Relaxed crystal structures

ScMo3C4 (Pm-3m), relaxed in PBE:
{"group": "Pm-3m", "cell": {"a": 4.398}, "sites": [["Sc", "1a", 0, 0, 0], ["Mo", "3c", 0, 0.5, 0.5], ["C", "1b", 0.5, 0.5, 0.5], ["C", "3d", 0.5, 0, 0]]}

ScMo3C4 (P-3m1), relaxed in PBE:
{"group": "P-3m1", "cell": {"a": 3.074, "c": 10.466}, "sites": [["Sc", "1a", 0, 0, 0], ["Mo", "1b", 0, 0, 0.5], ["Mo", "2d", "2/3", "1/3", 0.2569], ["C", "2d", "1/3", "2/3", 0.1368], ["C", "2d", "1/3", "2/3", 0.3791]]}

Ti3ReC4 (R-3m), relaxed in r2SCAN:
{"group": "R-3m", "cell": {"a": 3.046, "c": 30.053}, "sites": [["Ti", "3a", 0, 0, 0], ["Ti", "6c", 0, 0, 0.2506], ["Re", "3b", 0, 0, 0.5], ["C", "6c", 0, 0, 0.1257], ["C", "6c", 0, 0, 0.3754]]}

Ta3MoC4 (R-3m), relaxed in r2SCAN:
{"group": "R-3m", "cell": {"a": 3.105, "c": 32.017}, "sites": [["Mo", "3a", 0, 0, 0], ["Ta", "3b", 0, 0, 0.5], ["Ta", "6c", 0, 0, 0.087], ["C", "6c", 0, 0, 0.3756], ["C", "6c", 0, 0, 0.2076]]}

Ta3MoC4 (P3m1), relaxed in r2SCAN:
{"group": "P3m1", "cell": {"a": 3.127, "c": 10.534}, "sites": [["Mo", "1a", 0, 0, 0], ["C", "1b", "1/3", "2/3", 0.1362], ["Ta", "1a", 0, 0, 0.2688], ["C", "1c", "2/3", "1/3", 0.3874], ["Ta", "1b", "1/3", "2/3", 0.5043], ["C", "1a", 0, 0, 0.6401], ["Ta", "1b", "1/3", "2/3", 0.7765], ["C", "1c", "2/3", "1/3", 0.8898]]}

Zr3MoC4 (C2/m), relaxed in r2SCAN:
{"group": "C2/m", "cell": {"a": 10.815, "b": 3.262, "c": 5.637, "beta": 100.05}, "sites": [["Mo", "2a", 0, 0, 0], ["Zr", "2d", 0, 0.5, 0.5], ["Zr", "4i", 0.2477, 0, 0.7517], ["C", "4i", 0.1221, 0, 0.365], ["C", "4i", 0.6194, 0, 0.8819]]}

Ti3MoC4 (P4/mmm), relaxed in r2SCAN:
{"group": "P4/mmm", "cell": {"a": 3.064, "c": 8.643}, "sites": [["Mo", "1a", 0, 0, 0], ["C", "1c", 0.5, 0.5, 0], ["Ti", "2h", 0.5, 0.5, 0.2527], ["C", "2g", 0, 0, 0.2507], ["Ti", "1b", 0, 0, 0.5], ["C", "1d", 0.5, 0.5, 0.5]]}

Ti3MoC4 (Pmmm), relaxed in PBE:
{"group": "Pmmm", "cell": {"a": 3.057, "b": 6.153, "c": 4.323}, "sites": [["Mo", "1a", 0, 0, 0], ["Ti", "1e", 0, 0.5, 0], ["Ti", "2p", 0.5, 0.2507, 0.5], ["C", "1c", 0, 0, 0.5], ["C", "1g", 0, 0.5, 0.5], ["C", "2o", 0.5, 0.2519, 0]]}

Ti3MoC4 (I4/mmm), relaxed in PBE:
{"group": "I4/mmm", "cell": {"a": 4.326, "c": 8.679}, "sites": [["Mo", "2a", 0, 0, 0], ["Ti", "2b", 0, 0, 0.5], ["Ti", "4d", 0, 0.5, 0.25], ["C", "4c", 0, 0.5, 0], ["C", "4e", 0, 0, 0.2529]]}

ZrTa3C4 (P4/mmm), relaxed in PBE:
{"group": "P4/mmm", "cell": {"a": 3.202, "c": 9.048}, "sites": [["Zr", "1a", 0, 0, 0], ["C", "1c", 0.5, 0.5, 0], ["Ta", "2h", 0.5, 0.5, 0.2508], ["C", "2g", 0, 0, 0.2554], ["Ta", "1b", 0, 0, 0.5], ["C", "1d", 0.5, 0.5, 0.5]]}

Ti3WC4 (P4/mmm), relaxed in r2SCAN:
{"group": "P4/mmm", "cell": {"a": 3.067, "c": 8.63}, "sites": [["W", "1a", 0, 0, 0], ["C", "1c", 0.5, 0.5, 0], ["Ti", "2h", 0.5, 0.5, 0.2541], ["C", "2g", 0, 0, 0.249], ["Ti", "1b", 0, 0, 0.5], ["C", "1d", 0.5, 0.5, 0.5]]}
